Relaxed structures from a DFT study of CH3C(CH)CH2 adsorbed on Mo(110)

They can include metastable forms and reference structures, such as a clean host or a free molecule. Learned potentials proposed many of the starting structures, and made any amorphous part.

A slab (C4H6Mo64), relaxed in rev-vdW-DF2 with the first 32 atoms held:
74
Lattice="10.9074 0 0 -3.6358 10.2836 0 0 0 25" pbc="T T F"
Mo 0 0 6
Mo 2.727 0 6
Mo 5.454 0 6
Mo 8.181 0 6
Mo -0.909 2.571 6
Mo 1.818 2.571 6
Mo 4.545 2.571 6
Mo 7.272 2.571 6
Mo -1.818 5.142 6
Mo 0.909 5.142 6
Mo 3.636 5.142 6
Mo 6.363 5.142 6
Mo -2.727 7.713 6
Mo 0 7.713 6
Mo 2.727 7.713 6
Mo 5.454 7.713 6
Mo 0.909 1.285 8.226
Mo 3.636 1.285 8.226
Mo 6.363 1.285 8.226
Mo 9.089 1.285 8.226
Mo 0 3.856 8.226
Mo 2.727 3.856 8.226
Mo 5.454 3.856 8.226
Mo 8.181 3.856 8.226
Mo -0.909 6.427 8.226
Mo 1.818 6.427 8.226
Mo 4.545 6.427 8.226
Mo 7.272 6.427 8.226
Mo -1.818 8.998 8.226
Mo 0.909 8.998 8.226
Mo 3.636 8.998 8.226
Mo 6.363 8.998 8.226
Mo 7.292 2.588 10.439
Mo -0.005 7.692 10.444
Mo 2.721 7.69 10.442
Mo 0.004 0.005 10.46
Mo 8.172 0.006 10.485
Mo -0.901 2.568 10.462
Mo 1.817 2.569 10.459
Mo 4.54 2.567 10.465
Mo -1.817 5.143 10.47
Mo 0.904 5.13 10.466
Mo 3.633 5.139 10.456
Mo 6.358 5.138 10.457
Mo -2.726 7.715 10.46
Mo 5.445 7.716 10.47
Mo -0.895 10.28 10.473
Mo 1.83 10.264 10.469
Mo 0.907 1.269 12.612
Mo 3.58 1.324 12.633
Mo 6.302 1.334 12.65
Mo 9.084 1.253 12.63
Mo -0.005 3.842 12.599
Mo 2.725 3.862 12.603
Mo 5.45 3.872 12.602
Mo 8.168 3.868 12.587
Mo -0.889 6.431 12.597
Mo 4.55 6.426 12.613
Mo 7.282 6.421 12.607
Mo 1.836 6.454 12.602
Mo -1.819 9.001 12.594
Mo 0.966 9.015 12.628
Mo 6.428 8.956 12.609
Mo 3.724 8.964 12.682
C 7.479 0.229 14.202
C 5.003 0.347 14.37
H 1.271 9.493 14.572
H 8.436 0.563 14.698
C 6.325 0.832 14.818
H 4.164 0.845 14.91
H 7.36 2.369 15.924
C 6.422 1.797 15.969
H 5.581 2.507 15.971
H 6.4 1.245 16.925

A slab (C4H6Mo64), relaxed in rev-vdW-DF2 with the first 32 atoms held:
74
Lattice="10.9074 0 0 -3.6358 10.2836 0 0 0 25" pbc="T T F"
Mo 0 0 6
Mo 2.727 0 6
Mo 5.454 0 6
Mo 8.181 0 6
Mo -0.909 2.571 6
Mo 1.818 2.571 6
Mo 4.545 2.571 6
Mo 7.272 2.571 6
Mo -1.818 5.142 6
Mo 0.909 5.142 6
Mo 3.636 5.142 6
Mo 6.363 5.142 6
Mo -2.727 7.713 6
Mo 0 7.713 6
Mo 2.727 7.713 6
Mo 5.454 7.713 6
Mo 0.909 1.285 8.226
Mo 3.636 1.285 8.226
Mo 6.363 1.285 8.226
Mo 9.089 1.285 8.226
Mo 0 3.856 8.226
Mo 2.727 3.856 8.226
Mo 5.454 3.856 8.226
Mo 8.181 3.856 8.226
Mo -0.909 6.427 8.226
Mo 1.818 6.427 8.226
Mo 4.545 6.427 8.226
Mo 7.272 6.427 8.226
Mo -1.818 8.998 8.226
Mo 0.909 8.998 8.226
Mo 3.636 8.998 8.226
Mo 6.363 8.998 8.226
Mo 1.814 2.553 10.445
Mo -0.005 7.718 10.448
Mo 5.48 7.729 10.435
Mo 0.006 0.006 10.47
Mo -0.906 2.575 10.463
Mo 4.534 2.574 10.468
Mo 7.274 2.575 10.454
Mo -1.818 5.144 10.459
Mo 0.921 5.135 10.472
Mo 3.647 5.146 10.473
Mo 6.363 5.156 10.473
Mo -2.726 7.716 10.462
Mo 2.747 7.709 10.473
Mo -0.905 10.282 10.468
Mo 1.817 10.278 10.453
Mo 4.548 10.28 10.459
Mo 0.901 1.299 12.593
Mo 3.654 1.28 12.609
Mo 6.404 1.252 12.592
Mo 9.095 1.28 12.604
Mo 5.529 3.771 12.632
Mo 8.186 3.844 12.613
Mo -0.013 3.852 12.598
Mo -0.924 6.431 12.605
Mo 7.247 6.417 12.612
Mo 1.722 6.502 12.612
Mo -1.811 8.997 12.598
Mo 0.909 9.018 12.614
Mo 3.639 8.994 12.6
Mo 6.359 8.966 12.595
Mo 2.739 3.879 12.691
Mo 4.522 6.401 12.687
C 3.127 5.609 14.163
C 4.082 3.377 14.514
H 5.142 3.801 14.632
H 2.327 6.308 14.596
C 3.068 4.358 14.869
H 4.037 2.424 15.065
H 1.151 4.656 15.825
H 1.833 3.018 16.029
C 2.082 4.088 15.972
H 2.516 4.385 16.943

A slab (C4H6Mo64), relaxed in rev-vdW-DF2 with the first 32 atoms held:
74
Lattice="10.9074 0 0 -3.6358 10.2836 0 0 0 25" pbc="T T F"
Mo 0 0 6
Mo 2.727 0 6
Mo 5.454 0 6
Mo 8.181 0 6
Mo -0.909 2.571 6
Mo 1.818 2.571 6
Mo 4.545 2.571 6
Mo 7.272 2.571 6
Mo -1.818 5.142 6
Mo 0.909 5.142 6
Mo 3.636 5.142 6
Mo 6.363 5.142 6
Mo -2.727 7.713 6
Mo 0 7.713 6
Mo 2.727 7.713 6
Mo 5.454 7.713 6
Mo 0.909 1.285 8.226
Mo 3.636 1.285 8.226
Mo 6.363 1.285 8.226
Mo 9.089 1.285 8.226
Mo 0 3.856 8.226
Mo 2.727 3.856 8.226
Mo 5.454 3.856 8.226
Mo 8.181 3.856 8.226
Mo -0.909 6.427 8.226
Mo 1.818 6.427 8.226
Mo 4.545 6.427 8.226
Mo 7.272 6.427 8.226
Mo -1.818 8.998 8.226
Mo 0.909 8.998 8.226
Mo 3.636 8.998 8.226
Mo 6.363 8.998 8.226
Mo 0.015 7.73 10.445
Mo 2.734 7.714 10.447
Mo 5.451 7.716 10.448
Mo 2.727 0.007 10.461
Mo 5.457 0 10.477
Mo 8.18 0.001 10.462
Mo 1.814 2.57 10.452
Mo 4.543 2.569 10.47
Mo 7.272 2.555 10.454
Mo 9.993 2.57 10.469
Mo 0.903 5.149 10.47
Mo 3.637 5.14 10.453
Mo 6.363 5.134 10.466
Mo 9.079 5.133 10.469
Mo -2.703 7.705 10.485
Mo -3.633 10.282 10.458
Mo 0.913 1.266 12.615
Mo 3.625 1.28 12.592
Mo 6.373 1.295 12.61
Mo 9.084 1.314 12.601
Mo 0.085 3.796 12.598
Mo 2.73 3.849 12.616
Mo 5.446 3.837 12.58
Mo 1.833 6.407 12.606
Mo 4.517 6.428 12.6
Mo 7.202 6.444 12.629
Mo -1.889 8.978 12.643
Mo 0.944 8.983 12.58
Mo 3.652 8.993 12.603
Mo 6.356 8.992 12.604
Mo 8.23 3.893 12.655
Mo -0.82 6.42 12.713
C 8.495 5.628 14.162
H 8.379 4.595 14.637
C -1.22 7.781 14.572
H -2.181 8.399 14.631
C -1.43 6.373 14.898
H -0.42 8.253 15.158
H -0.525 4.663 15.874
C -0.64 5.747 16.02
H 0.361 6.195 16.102
H -1.163 5.911 16.979

A slab (C4H6Mo64), relaxed in rev-vdW-DF2 with the first 32 atoms held:
74
Lattice="10.9074 0 0 -3.6358 10.2836 0 0 0 25" pbc="T T F"
Mo 0 0 6
Mo 2.727 0 6
Mo 5.454 0 6
Mo 8.181 0 6
Mo -0.909 2.571 6
Mo 1.818 2.571 6
Mo 4.545 2.571 6
Mo 7.272 2.571 6
Mo -1.818 5.142 6
Mo 0.909 5.142 6
Mo 3.636 5.142 6
Mo 6.363 5.142 6
Mo -2.727 7.713 6
Mo 0 7.713 6
Mo 2.727 7.713 6
Mo 5.454 7.713 6
Mo 0.909 1.285 8.226
Mo 3.636 1.285 8.226
Mo 6.363 1.285 8.226
Mo 9.089 1.285 8.226
Mo 0 3.856 8.226
Mo 2.727 3.856 8.226
Mo 5.454 3.856 8.226
Mo 8.181 3.856 8.226
Mo -0.909 6.427 8.226
Mo 1.818 6.427 8.226
Mo 4.545 6.427 8.226
Mo 7.272 6.427 8.226
Mo -1.818 8.998 8.226
Mo 0.909 8.998 8.226
Mo 3.636 8.998 8.226
Mo 6.363 8.998 8.226
Mo 1.811 2.541 10.435
Mo -0.006 7.716 10.448
Mo 5.47 7.723 10.445
Mo 5.452 0 10.459
Mo -0.904 2.57 10.459
Mo 4.531 2.566 10.473
Mo 7.269 2.568 10.453
Mo -1.813 5.145 10.453
Mo 0.92 5.125 10.474
Mo 3.635 5.13 10.473
Mo 6.356 5.152 10.468
Mo -2.724 7.71 10.468
Mo 2.737 7.704 10.472
Mo -0.912 10.282 10.462
Mo 4.542 10.28 10.463
Mo 7.268 10.276 10.47
Mo 0.938 1.3 12.595
Mo 3.638 1.313 12.612
Mo 6.376 1.285 12.613
Mo 9.097 1.282 12.604
Mo 5.56 3.814 12.631
Mo 8.227 3.829 12.592
Mo 0.006 3.855 12.6
Mo -0.927 6.42 12.614
Mo 7.283 6.412 12.61
Mo 1.717 6.493 12.614
Mo -1.814 8.992 12.598
Mo 0.901 9.011 12.605
Mo 3.635 9.012 12.598
Mo 6.348 9.002 12.593
Mo 2.746 3.888 12.687
Mo 4.528 6.41 12.69
C 3.032 5.466 14.166
C 5.457 5.315 14.508
H 5.413 4.174 14.629
H 2.106 5.986 14.599
C 4.193 5.941 14.868
H 6.341 5.677 15.058
H 3.265 7.636 15.844
C 4.121 6.958 15.974
H 5.04 7.561 16.019
H 4.01 6.444 16.946

A slab (C4H6Mo64), relaxed in rev-vdW-DF2 with the first 32 atoms held:
74
Lattice="10.9074 0 0 -3.6358 10.2836 0 0 0 25" pbc="T T F"
Mo 0 0 6
Mo 2.727 0 6
Mo 5.454 0 6
Mo 8.181 0 6
Mo -0.909 2.571 6
Mo 1.818 2.571 6
Mo 4.545 2.571 6
Mo 7.272 2.571 6
Mo -1.818 5.142 6
Mo 0.909 5.142 6
Mo 3.636 5.142 6
Mo 6.363 5.142 6
Mo -2.727 7.713 6
Mo 0 7.713 6
Mo 2.727 7.713 6
Mo 5.454 7.713 6
Mo 0.909 1.285 8.226
Mo 3.636 1.285 8.226
Mo 6.363 1.285 8.226
Mo 9.089 1.285 8.226
Mo 0 3.856 8.226
Mo 2.727 3.856 8.226
Mo 5.454 3.856 8.226
Mo 8.181 3.856 8.226
Mo -0.909 6.427 8.226
Mo 1.818 6.427 8.226
Mo 4.545 6.427 8.226
Mo 7.272 6.427 8.226
Mo -1.818 8.998 8.226
Mo 0.909 8.998 8.226
Mo 3.636 8.998 8.226
Mo 6.363 8.998 8.226
Mo 3.654 5.157 10.444
Mo 2.748 7.731 10.434
Mo -0.907 10.278 10.446
Mo 5.45 0.001 10.462
Mo 8.183 -0.001 10.465
Mo 1.809 2.58 10.485
Mo 4.532 2.58 10.473
Mo 7.269 2.57 10.462
Mo 9.988 2.56 10.453
Mo -1.812 5.131 10.48
Mo 0.926 5.128 10.493
Mo 6.367 5.142 10.451
Mo 0.011 7.705 10.469
Mo 5.463 7.715 10.463
Mo 8.178 7.713 10.45
Mo -3.632 10.282 10.468
Mo 0.927 1.237 12.564
Mo 3.658 1.239 12.594
Mo 6.379 1.27 12.608
Mo 9.08 1.286 12.597
Mo 5.429 3.853 12.6
Mo 8.159 3.851 12.611
Mo 1.828 6.39 12.639
Mo 4.579 6.406 12.587
Mo 7.259 6.413 12.607
Mo -0.963 6.455 12.629
Mo -1.806 8.978 12.604
Mo 0.892 9.007 12.595
Mo 3.618 8.972 12.585
Mo 6.353 9 12.597
Mo -0.062 3.836 12.696
Mo 2.742 3.85 12.734
C 0.371 5.643 14.11
C 1.524 3.554 14.551
C 1.595 5.024 14.649
H 0.494 3.124 14.731
H -0.239 6.215 14.856
H 2.221 2.956 15.157
H 2.444 6.739 15.695
C 2.316 5.654 15.827
H 3.31 5.204 15.963
H 1.734 5.484 16.752
